Relaxed structures from a DFT study of an O vacancy near the interface of monoclinic HfO2(001) on amorphous SiO2

They can include metastable forms and reference structures, such as a clean host or a free molecule. Learned potentials proposed many of the starting structures, and made any amorphous part.

A periodic cell (Hf100O355Si78), relaxed in HSE06:
533
Lattice="11.5873 11.5557 0 -11.3424 11.5557 0 0 0 26.6217" pbc="T T T"
O -0.967 1.83 0.114
O 0.529 4.082 0.057
O 2.879 8.648 0.093
O -3.525 8.836 0.106
O 7.948 8.837 0.112
O -8.011 11.328 0.097
O 3.46 11.327 0.105
O -0.84 13.385 0.111
O 0.653 15.637 0.057
O 3.001 20.201 0.093
O 1.182 6.74 0.217
O 1.304 18.293 0.214
O -5.185 15.715 0.314
O 6.284 15.709 0.316
O -1.83 5.298 0.526
O 0.591 9.311 0.517
O -8.559 13.858 0.517
O 2.907 13.856 0.517
O -1.705 16.852 0.525
O 0.713 20.865 0.515
O -3.885 11.817 0.623
O 7.583 11.82 0.622
O 5.457 7.044 0.738
Hf -5.775 11.408 0.681
Hf 5.695 11.411 0.692
O -6.017 7.02 0.768
Hf 3.554 6.79 0.945
Hf -1.465 9.017 0.976
Hf 3.662 18.339 0.954
Hf -1.341 20.571 0.979
Hf 0.785 2.234 1.227
Hf 0.91 13.789 1.227
Hf -3.704 4.486 1.258
Hf -3.582 16.046 1.252
Hf -2.218 12.348 1.41
Hf 9.248 12.344 1.418
Hf -6.615 14.754 1.395
Hf 4.851 14.75 1.396
Hf 0.13 5.589 1.588
Hf -9.058 10.101 1.555
Hf 2.41 10.1 1.56
Hf 0.251 17.143 1.587
Hf -4.645 7.994 1.678
Hf 6.823 7.998 1.68
O 3.625 4.914 1.768
O -10.146 11.873 1.783
O 1.324 11.874 1.787
O -3.029 14.244 1.818
O 8.436 14.239 1.825
O 3.739 16.458 1.764
O -5.611 9.735 1.89
O 5.88 9.75 1.922
O -0.835 7.355 2.009
O -0.714 18.908 2.009
O -1.337 10.693 2.402
O 10.128 10.691 2.405
O -5.872 13.01 2.365
O 5.592 13.003 2.363
O 0.909 3.778 2.546
O -3.722 6.169 2.467
O 1.031 15.334 2.547
O -3.6 17.729 2.459
O -8.182 8.359 2.57
O 3.286 8.357 2.57
O -0.643 1.746 2.744
O -2.848 8.67 2.721
O 8.618 8.668 2.732
O -0.518 13.302 2.743
O 1.671 6.269 2.83
O -7.608 10.965 2.787
O 3.858 10.955 2.801
O -5.036 15.578 2.83
O 6.426 15.574 2.832
O 1.8 17.827 2.824
O -1.141 5.117 3.229
O -7.799 14.412 3.227
O 3.665 14.407 3.23
O -1.018 16.671 3.228
O 1.246 9.737 3.273
O -3.198 12.116 3.286
O 8.256 12.102 3.299
O 1.371 21.295 3.273
O -5.575 7.585 3.495
O 5.872 7.571 3.478
Hf 2.623 4.622 3.7
Hf -1.971 6.971 3.712
Hf -6.628 9.351 3.748
Hf -11.127 11.557 3.657
Hf 0.339 11.558 3.658
Hf -4.195 13.85 3.691
Hf 7.268 13.848 3.696
Hf 2.744 16.173 3.698
Hf -1.851 18.521 3.715
Hf 4.838 9.343 3.762
Hf -7.371 12.612 4.032
Hf 4.099 12.61 4.04
Hf 1.765 7.932 4.131
Hf -2.798 10.303 4.101
Hf 8.667 10.293 4.115
Hf 1.891 19.489 4.133
Hf -0.606 3.356 4.16
Hf -5.149 5.691 4.18
Hf -0.484 14.91 4.161
Hf -5.025 17.249 4.178
O -9.405 12.347 4.413
O 2.062 12.339 4.42
O -2.607 3.038 4.513
O 4.325 5.385 4.493
O -4.809 10.034 4.46
O 6.664 9.97 4.527
O -2.486 14.596 4.513
O 4.444 16.947 4.482
O -0.24 7.56 4.571
O -0.121 19.118 4.57
O -0.92 10.557 5.048
O 10.541 10.558 5.048
O -5.48 12.877 5.036
O 5.982 12.887 5.031
O 1.307 3.64 5.104
O -3.247 5.936 5.12
O 1.429 15.194 5.105
O -3.128 17.485 5.107
O 3.635 8.247 5.159
O -7.822 8.253 5.16
O -0.309 1.469 5.339
O -0.186 13.025 5.339
O 2.069 6.078 5.419
O -2.51 8.389 5.374
O -7.085 10.724 5.35
O 4.394 10.715 5.367
O -4.737 15.34 5.389
O 6.732 15.341 5.391
O 2.19 17.633 5.416
O -2.395 19.945 5.389
O 1.365 8.975 5.921
O -3.183 11.303 5.925
O -7.745 13.606 5.902
O 3.718 13.605 5.904
O 1.485 20.529 5.919
O -0.965 4.386 5.959
O 5.959 6.63 6.047
O 8.279 11.269 5.957
O -0.844 15.947 5.956
O -5.507 6.596 6.052
Hf 1.597 1.74 6.286
Hf -2.982 4.06 6.348
Hf -0.612 8.623 6.345
Hf 6.297 10.908 6.335
Hf -5.181 10.964 6.296
Hf 1.721 13.292 6.287
Hf -2.861 15.622 6.346
Hf -0.488 20.175 6.347
Hf 3.93 6.359 6.38
Hf 4.053 17.911 6.378
Hf 3.109 9.646 6.745
Hf -8.358 9.656 6.746
Hf -1.438 11.979 6.713
Hf 10.03 11.979 6.716
Hf -6.023 14.31 6.719
Hf 5.446 14.299 6.715
Hf 0.775 5.067 6.792
Hf -3.764 7.351 6.793
Hf 0.897 16.621 6.79
Hf -3.652 18.93 6.804
O -9.328 11.446 7.042
O 4.375 4.539 7.146
O -4.748 9.127 7.104
O 2.159 11.446 7.05
O -2.369 13.798 7.134
O 9.09 13.792 7.129
O 4.491 16.086 7.14
O -0.147 6.859 7.239
O -0.022 18.413 7.241
O -0.583 10.281 7.644
O -0.465 21.834 7.643
O 1.652 3.355 7.714
O -5.134 12.608 7.658
O 6.333 12.598 7.66
O 1.773 14.91 7.714
O -2.892 5.658 7.772
O -7.464 7.959 7.767
O 3.99 7.954 7.772
O -2.783 17.221 7.77
O 0.105 1.289 7.949
O -6.679 10.519 7.932
O 4.856 10.487 7.922
O 0.233 12.842 7.948
O 2.449 5.912 8.042
O -2.108 8.195 8.033
O -4.32 15.182 7.992
O 7.146 15.182 7.995
O 2.575 17.469 8.04
O -1.988 19.747 8.031
O 2.015 9.302 8.51
O -2.515 11.639 8.517
O 8.969 11.654 8.53
O -7.062 13.988 8.537
O 4.406 13.982 8.536
O 2.13 20.855 8.507
O -0.308 4.708 8.62
O -0.191 16.26 8.615
O -4.798 7.036 8.68
O 6.68 7.056 8.668
Hf -5.796 8.807 8.94
Hf 5.672 8.796 8.942
Hf -10.377 11.111 8.875
Hf 1.095 11.112 8.875
Hf -3.43 13.43 8.9
Hf 8.034 13.432 8.902
Hf 3.324 4.207 8.975
Hf 3.451 15.759 8.971
Hf -1.231 6.513 9.069
Hf -1.11 18.067 9.067
Hf 9.37 9.836 9.346
Hf 4.836 12.148 9.287
Hf -6.64 12.153 9.286
Hf 0.16 2.894 9.375
Hf -4.364 5.208 9.438
Hf -2.086 9.834 9.359
Hf 0.283 14.449 9.373
Hf -4.24 16.766 9.431
Hf 2.492 7.551 9.457
Hf 2.614 19.108 9.454
O -4.072 9.538 9.729
O 7.381 9.556 9.703
O -8.637 11.812 9.665
O 2.84 11.806 9.664
O -1.827 2.447 9.867
O 0.529 7.101 9.926
O -1.703 13.99 9.871
O 5.219 16.448 9.862
O -6.245 16.456 9.855
O 0.651 18.654 9.923
O -0.207 10.135 10.201
O -0.092 21.687 10.197
O 2.021 3.177 10.306
O -4.755 12.401 10.252
O 6.714 12.401 10.256
O 2.144 14.735 10.303
O -2.501 5.379 10.399
O -7.039 7.738 10.39
O 4.421 7.727 10.395
O -2.379 16.931 10.393
O 0.464 0.99 10.546
O -6.325 10.229 10.513
O 5.131 10.24 10.517
O 0.596 12.546 10.545
O 7.461 14.849 10.533
O -4.005 14.851 10.527
O 2.834 5.594 10.637
O 2.958 17.155 10.635
O -1.769 7.914 10.73
O -1.651 19.466 10.727
O 2.111 8.835 11.108
O 8.966 10.941 11.136
O -2.494 10.951 11.137
O -7.025 13.176 11.066
O 4.445 13.179 11.061
O 2.233 20.387 11.105
O -0.21 3.868 11.255
O -0.089 15.425 11.25
O -4.75 6.119 11.516
Hf -9.024 12.764 11.525
Hf 2.449 12.765 11.522
O -4.625 17.672 11.508
Hf -2.246 3.626 11.587
Hf 4.71 5.924 11.625
Hf -4.401 10.457 11.603
Hf 7.055 10.461 11.598
Hf -2.126 15.18 11.584
Hf 4.832 17.479 11.626
Hf 0.117 8.248 11.712
Hf 0.236 19.802 11.708
Hf -0.707 11.532 11.83
Hf 10.752 11.526 11.826
Hf -5.213 13.755 11.791
Hf 6.253 13.758 11.796
Hf -7.612 9.465 11.897
Hf 3.852 9.467 11.901
Hf 1.555 4.589 12.034
Hf 1.676 16.147 12.029
O -8.443 11.139 12.342
O 3.024 11.142 12.347
Hf -3.053 7.029 12.386
O -3.94 8.757 12.374
O 7.508 8.751 12.351
Hf -2.933 18.585 12.38
O -6.334 15.411 12.487
O 5.133 15.414 12.492
O 1.465 6.869 12.572
O 1.584 18.424 12.571
O -0.449 9.836 12.707
O -0.328 21.388 12.706
O 2.542 2.888 12.847
O -1.708 13.204 12.795
O 9.756 13.201 12.793
O 2.665 14.445 12.843
O -4.139 12.226 12.876
O 7.325 12.226 12.877
O -7.461 7.704 12.995
O 4.006 7.705 12.999
O -3.728 14.625 13.037
O 7.738 14.625 13.042
O -2.116 4.942 13.086
O -6.009 10.506 13.085
O 5.457 10.507 13.089
O -10.655 12.203 13.148
O -1.997 16.498 13.082
O -0.98 7.067 13.177
O 0.811 12.206 13.152
O -0.86 18.622 13.173
O 3.287 5.387 13.271
O 3.407 16.942 13.271
Si -7.345 14.662 13.541
Si 4.118 14.664 13.542
Si 2.718 6.879 13.589
O -6.562 13.155 13.597
O 4.901 13.157 13.596
Si -3.096 13.259 13.642
Si 8.37 13.257 13.644
O 0.591 16.33 13.648
Si 2.837 18.434 13.587
O 0.472 4.776 13.653
Si -0.879 5.578 13.937
Si -0.759 17.133 13.933
Si -6.311 11.608 14.232
Si 5.153 11.61 14.234
O 1.601 9.819 14.268
O 1.722 21.374 14.266
O -3.392 6.925 14.365
O -3.272 18.488 14.359
Si -10.644 11.277 14.462
Si 0.822 11.277 14.465
O 2.304 7.403 15.064
O -0.682 11.012 15.06
O 10.782 11.014 15.058
O -7.545 11.057 15.072
O 3.919 11.06 15.075
O -7.447 15.069 15.055
O 4.013 15.068 15.057
O 2.424 18.959 15.063
O -3.148 13.236 15.265
O 8.319 13.234 15.267
O -5.208 11.807 15.383
O 6.256 11.81 15.384
O -1.058 5.372 15.536
Si 1.615 8.796 15.536
O -0.937 16.927 15.532
Si 1.736 20.352 15.534
O -2.498 9.098 15.564
O 8.966 9.101 15.562
O -9.836 11.957 15.713
O 1.628 11.957 15.717
Si -3.237 7.652 15.776
Si -3.116 19.211 15.772
O 0.071 8.642 15.961
Si -1.111 9.765 16.014
O 0.192 20.199 15.96
Si -0.99 21.323 16.012
Si -4.454 12.942 16.231
Si 7.011 12.944 16.232
Si -8.57 11.124 16.299
Si 2.895 11.125 16.303
O -4.693 7.852 16.422
O 6.771 7.854 16.421
O -5.344 14.295 16.436
O 6.122 14.298 16.434
Si -6.738 15.137 16.489
Si 4.727 15.138 16.489
O -9.009 9.595 16.675
O 2.457 9.595 16.677
O 4.771 5.157 16.78
O 4.892 16.714 16.778
O -2.436 6.876 16.982
O -2.314 18.432 16.976
Si -1.21 5.834 17.074
Si -1.088 17.39 17.07
O -1.229 10.315 17.51
O 10.235 10.318 17.508
O -7.812 14.521 17.512
O 3.655 14.522 17.515
O 0.152 6.551 17.569
O -7.94 11.877 17.566
O 3.525 11.878 17.569
O 0.274 18.106 17.565
O -6.89 7.708 17.657
O 4.576 7.707 17.656
O -4.137 12.332 17.692
O 7.325 12.334 17.693
Si -5.38 8.314 17.789
Si 6.084 8.315 17.788
Si 4.199 6.149 17.93
O -5.143 9.899 17.878
O 6.32 9.9 17.877
Si 4.321 17.706 17.929
O 2.621 5.996 18.125
O 2.742 17.553 18.124
O -1.445 4.668 18.217
O -1.325 16.225 18.215
Si -8.269 13.247 18.372
Si 3.197 13.248 18.375
O 1.501 1.713 18.7
Si -4.43 11.085 18.714
Si 7.033 11.085 18.713
O 1.624 13.272 18.701
Si 1.2 6.364 18.774
Si 1.321 17.919 18.772
Si -1.399 10.587 19.076
Si 10.064 10.588 19.074
O -4.812 7.691 19.188
O 6.653 7.693 19.187
O 4.972 5.663 19.26
O 5.094 17.217 19.258
O -2.995 10.697 19.374
O 8.468 10.697 19.372
O -0.598 11.932 19.444
O 10.865 11.933 19.444
O 1.324 7.715 19.629
O 1.443 19.27 19.628
Si -0.753 4.375 19.686
O 0.654 5.177 19.723
O -7.368 13.284 19.693
O 4.098 13.285 19.696
Si -0.633 15.931 19.684
O 0.775 16.732 19.72
Si 0.387 1.467 19.852
O -0.716 9.39 19.93
O -5.511 11.395 19.869
O 5.952 11.393 19.869
Si 0.509 13.024 19.852
O -0.595 20.945 19.928
O -0.444 2.832 20
O -0.324 14.388 19.998
Si -5.327 6.431 20.055
Si 6.138 6.434 20.056
O -4.091 5.448 20.32
O -3.968 17.007 20.322
Si 0.728 8.916 20.5
O -9.644 10.119 20.456
O 1.822 10.12 20.457
Si 0.848 20.471 20.499
Si -6.522 12.344 20.686
Si 4.943 12.344 20.687
O -1.675 4.862 20.925
O -1.554 16.418 20.924
O -10.156 12.551 21.201
O 1.309 12.552 21.202
O -6.004 6.825 21.483
O 5.461 6.828 21.484
O -5.512 13.276 21.517
O 5.956 13.274 21.518
Si -3.141 5.012 21.551
Si -9.265 11.232 21.585
Si 2.2 11.234 21.586
O -7.661 11.543 21.552
O 3.804 11.544 21.554
Si -3.019 16.569 21.551
O -6.116 15.757 21.992
O 5.348 15.754 21.993
O 0.556 8.475 22.053
O -3.595 15.15 22.147
O 7.871 15.15 22.148
O 0.674 20.032 22.052
Si -5.095 14.56 22.376
Si 6.37 14.558 22.377
Si 5.033 5.706 22.568
Si 5.156 17.259 22.568
O -3.173 6.193 22.682
O -3.051 17.747 22.686
O -9.747 10.603 23.02
O 1.719 10.604 23.021
O 3.54 5.827 23.107
O 3.665 17.383 23.11
Si 0.751 9.329 23.41
Si 0.871 20.885 23.409
O -5.462 5.843 23.853
O -0.685 9.808 23.95
O -5.282 14.032 23.904
O 6.184 14.03 23.905
O -5.342 17.401 23.855
Si -4.068 6.612 23.983
Si -3.946 18.166 23.987
O -0.564 21.365 23.951
O -4.345 8.173 24.249
O 7.123 8.172 24.256
O -1.2 12.249 24.337
O 10.26 12.25 24.339
O -0.232 2.979 24.426
O 1.708 4.666 24.363
O -0.1 14.531 24.424
O 1.833 16.225 24.366
O -3.179 10.41 24.496
O 8.283 10.411 24.502
Si 3.215 5.17 24.56
O 1.337 8.408 24.601
O -7.81 12.988 24.593
O 3.658 12.983 24.596
Si 3.341 16.726 24.564
O 1.458 19.963 24.598
O -0.751 5.496 24.763
Si -1.652 10.759 24.802
Si 9.811 10.76 24.806
O -0.629 17.047 24.762
Si -6.534 13.987 24.903
Si 4.933 13.985 24.904
O -7.2 15.445 24.93
O 4.265 15.442 24.931
Si 0.332 4.352 25.07
Si 0.457 15.906 25.07
Si -0.37 1.607 25.217
Si -0.241 13.159 25.215
O -3.313 6.032 25.297
Si -4.186 9.414 25.294
Si 7.28 9.412 25.301
O -3.191 17.583 25.299
O 3.441 6.213 25.712
O -5.514 10.2 25.716
O 5.951 10.192 25.732
O -10.209 12.633 25.683
O 1.26 12.626 25.684
O 3.568 17.767 25.716
Si -1.778 6.211 25.777
Si -1.654 17.765 25.777
O -1.317 7.715 26.015
Si -8.574 12.654 25.986
Si 2.896 12.65 25.989
O -1.194 19.269 26.014
Si 1.381 8.219 26.198
Si 1.503 19.773 26.196
O -1.49 10.757 26.419
O 9.976 10.757 26.422
O -6.131 13.388 26.374
O 5.336 13.386 26.375
